Relaxed structures from a DFT study of gaseous CHI2; name: diiodomethyl radical

They can include metastable forms and fragments. An ion may have rearranged or come apart. Learned potentials proposed many of the starting structures.

The neutral form of CHI2 (1 C, 1 H and 2 I atoms, doublet), relaxed in ωB97X-D3(BJ):
4
pbc="F F F"
C -0.182 -0.051 0.121
H -1.045 -0.018 0.767
I -0.418 0.396 -1.841
I 1.645 -0.327 0.953

The cation of CHI2 (1 C, 1 H and 2 I atoms, charge +1, singlet), relaxed in ωB97X-D3(BJ):
4
pbc="F F F"
C -0.143 0.001 0.101
H -1.031 0.006 0.729
I -0.402 0.357 -1.818
I 1.576 -0.364 0.988

The anion of CHI2 (1 C, 1 H and 2 I atoms, charge -1, singlet), relaxed in ωB97X-D3(BJ):
4
pbc="F F F"
C -0.322 -0.58 0.093
H -0.923 0.114 0.704
I -0.402 0.579 -1.798
I 1.648 -0.114 1.001
